Relaxed crystal structures

Cs12Pb11HgBr24Cl12 (C2/m), relaxed in HSEsol:
{"group": "C2/m", "cell": {"a": 26.267, "b": 13.285, "c": 15.04, "beta": 124.93}, "sites": [["Cs", "4i", 0.1256, 0, 0.3893], ["Cs", "4i", 0.3752, 0, 0.114], ["Cs", "8j", 0.124, 0.1673, 0.8865], ["Cs", "8j", 0.1243, 0.3351, 0.3913], ["Pb", "2a", 0, 0, 0], ["Pb", "4g", 0, 0.3336, 0], ["Pb", "4h", 0, 0.1696, 0.5], ["Pb", "4i", 0.2523, 0, 0.2515], ["Pb", "8j", 0.2494, 0.3336, 0.2492], ["Hg", "2d", 0, 0.5, 0.5], ["Br", "4i", 0.0259, 0, 0.6574], ["Br", "4i", 0.2236, 0, 0.8558], ["Br", "4i", 0.2774, 0, 0.6453], ["Br", "4i", 0.4735, 0, 0.8416], ["Br", "8j", 0.0252, 0.3451, 0.6478], ["Br", "8j", 0.0268, 0.1669, 0.159], ["Br", "8j", 0.224, 0.1663, 0.3554], ["Br", "8j", 0.2242, 0.3326, 0.8569], ["Cl", "4i", 0.1258, 0, 0.0631], ["Cl", "4i", 0.38, 0, 0.4351], ["Cl", "8j", 0.1252, 0.1662, 0.5626], ["Cl", "8j", 0.1247, 0.3338, 0.0599]]}

Cs12Pb11CuBr24Cl12 (P-1), relaxed in HSEsol:
{"group": "P-1", "cell": {"a": 13.326, "b": 14.639, "c": 14.655, "alpha": 62.02, "beta": 63.28, "gamma": 62.95}, "sites": [["Cs", "2i", 0.0388, 0.36, 0.8906], ["Cs", "2i", 0.1263, 0.1387, 0.6102], ["Cs", "2i", 0.216, 0.8519, 0.3922], ["Cs", "2i", 0.2896, 0.635, 0.1179], ["Cs", "2i", 0.3737, 0.3645, 0.8806], ["Cs", "2i", 0.4561, 0.1472, 0.6086], ["Pb", "1a", 0, 0, 0], ["Pb", "2i", 0.0847, 0.2482, 0.2505], ["Pb", "2i", 0.1711, 0.4951, 0.5069], ["Pb", "2i", 0.255, 0.7433, 0.7476], ["Pb", "2i", 0.3338, 0.9992, 0.0006], ["Pb", "2i", 0.4181, 0.2482, 0.2475], ["Cu", "1h", 0.5, 0.5, 0.5], ["Br", "2i", 0.0194, 0.6045, 0.3423], ["Br", "2i", 0.0599, 0.9064, 0.6454], ["Br", "2i", 0.1086, 0.5928, 0.8541], ["Br", "2i", 0.1393, 0.8944, 0.1595], ["Br", "2i", 0.1929, 0.1015, 0.8435], ["Br", "2i", 0.2242, 0.4066, 0.1445], ["Br", "2i", 0.2807, 0.0886, 0.3528], ["Br", "2i", 0.2933, 0.3934, 0.6643], ["Br", "2i", 0.3882, 0.5838, 0.369], ["Br", "2i", 0.3881, 0.9058, 0.6454], ["Br", "2i", 0.4434, 0.5911, 0.8572], ["Br", "2i", 0.4735, 0.898, 0.1582], ["Cl", "2i", 0.0414, 0.6908, 0.5605], ["Cl", "2i", 0.1331, 0.8112, 0.9282], ["Cl", "2i", 0.2095, 0.19, 0.0591], ["Cl", "2i", 0.2926, 0.3098, 0.4356], ["Cl", "2i", 0.3989, 0.65, 0.5551], ["Cl", "2i", 0.457, 0.8044, 0.9476]]}
